Relaxed surfaces of TaPt3 (P21/m)

Miller indices refer to the conventional cell with roughly a = 4.9 Å, b = 5.6 Å, c = 9.3 Å, beta = 100.6°. A slab's termination, or an adsorbate's site, needn't be the most stable one. Unless it was free, the lattice is the bulk crystal's, which may come from another functional.

A (100) slab with O added as an adsorbate (OPt48Ta16), relaxed in r2SCAN with the first 32 atoms held:
65
Lattice="5.5644 9.3238 0 -5.5644 9.3238 0 0 0 23.3648" pbc="T T F"
Pt 0.022 2.88 6.33
Pt -2.804 12.204 6.33
Pt 0.022 12.204 6.33
Pt 2.76 12.204 6.33
Pt -4.173 9.861 6.604
Pt 1.391 9.861 6.604
Ta -1.391 9.863 6.886
Ta 4.173 9.863 6.886
Pt -2.803 7.437 7.045
Pt 0.021 7.437 7.045
Pt 2.761 7.437 7.045
Pt 0.021 16.761 7.045
Pt 1.391 5.079 7.271
Pt 1.391 14.403 7.271
Ta -1.391 5.013 7.438
Ta -1.391 14.336 7.438
Ta 1.391 2.48 8.575
Ta 1.391 11.804 8.575
Pt -1.391 2.482 8.662
Pt -1.391 11.806 8.662
Pt 0.011 0.068 9.115
Pt -2.793 9.392 9.115
Pt 0.011 9.392 9.115
Pt 2.771 9.392 9.115
Ta 1.391 6.955 9.324
Ta 1.391 16.279 9.324
Pt -1.391 6.987 9.378
Pt -1.391 16.311 9.378
Pt -0.004 4.592 9.771
Pt -2.778 13.916 9.771
Pt -0.004 13.916 9.771
Pt 2.786 13.916 9.771
Pt 0.002 2.037 11.09
Pt -2.784 11.361 11.09
Pt 0.006 11.368 11.086
Pt 2.776 11.368 11.086
Pt -4.173 8.962 11.482
Ta -1.387 9.004 11.546
Pt 1.391 8.959 11.489
Ta 4.169 9.004 11.546
Pt -2.768 6.573 11.742
Pt 0.002 6.563 11.748
Pt 2.78 6.564 11.747
Pt -0.014 15.896 11.742
Pt 1.391 4.137 12.183
Pt 1.391 13.482 12.196
Ta -1.371 4.163 12.275
Ta -1.411 13.487 12.275
Ta 1.391 10.947 13.399
Ta -4.173 10.969 13.411
Pt -1.392 10.871 13.59
Pt 4.174 10.871 13.59
Pt -2.776 8.535 13.821
Pt -0.039 8.521 13.783
Pt 2.82 8.521 13.783
Pt -0.006 17.859 13.821
Ta 1.391 15.413 13.977
Pt -1.453 6.087 14.227
Pt -1.33 15.411 14.227
Ta 1.391 6.15 14.406
Pt -0.029 3.752 14.525
Pt -2.754 13.076 14.525
Pt -0.013 13.055 14.515
Pt 2.794 13.055 14.515
O 1.388 6.73 16.033

A (100) slab with O added as an adsorbate (OPt48Ta16), relaxed in r2SCAN with the first 32 atoms held:
65
Lattice="5.5644 9.3238 0 -5.5644 9.3238 0 0 0 23.3648" pbc="T T F"
Pt 0.022 2.88 6.33
Pt -2.804 12.204 6.33
Pt 0.022 12.204 6.33
Pt 2.76 12.204 6.33
Pt -4.173 9.861 6.604
Pt 1.391 9.861 6.604
Ta -1.391 9.863 6.886
Ta 4.173 9.863 6.886
Pt -2.803 7.437 7.045
Pt 0.021 7.437 7.045
Pt 2.761 7.437 7.045
Pt 0.021 16.761 7.045
Pt 1.391 5.079 7.271
Pt 1.391 14.403 7.271
Ta -1.391 5.013 7.438
Ta -1.391 14.336 7.438
Ta 1.391 2.48 8.575
Ta 1.391 11.804 8.575
Pt -1.391 2.482 8.662
Pt -1.391 11.806 8.662
Pt 0.011 0.068 9.115
Pt -2.793 9.392 9.115
Pt 0.011 9.392 9.115
Pt 2.771 9.392 9.115
Ta 1.391 6.955 9.324
Ta 1.391 16.279 9.324
Pt -1.391 6.987 9.378
Pt -1.391 16.311 9.378
Pt -0.004 4.592 9.771
Pt -2.778 13.916 9.771
Pt -0.004 13.916 9.771
Pt 2.786 13.916 9.771
Pt 0.023 2.049 11.097
Pt -2.78 11.37 11.093
Pt 0.007 11.363 11.094
Pt 2.789 11.362 11.084
Pt -4.167 8.957 11.477
Ta -1.388 8.995 11.537
Pt 1.397 8.951 11.475
Ta 4.177 9 11.536
Pt -2.773 6.554 11.747
Pt -0.018 6.584 11.695
Pt 2.787 6.55 11.783
Pt -0.034 15.88 11.77
Pt 1.404 4.174 12.24
Pt 1.401 13.471 12.195
Ta -1.363 4.16 12.289
Ta -1.375 13.451 12.292
Ta -4.152 10.938 13.416
Ta 1.409 10.927 13.405
Pt -1.42 10.872 13.622
Pt 4.146 10.886 13.576
Pt -2.742 8.473 13.82
Pt -0.013 8.546 13.81
Pt 2.825 8.532 13.797
Pt 0.015 17.91 13.816
Ta 1.402 15.404 13.976
Ta 1.373 6.128 14.118
Pt -1.3 6.092 14.267
Pt -1.165 15.436 14.315
Pt -0.016 3.689 14.533
Pt 0.035 12.951 14.539
Pt 2.818 13.13 14.544
Pt -2.708 12.998 14.578
O 2.418 5.662 15.56
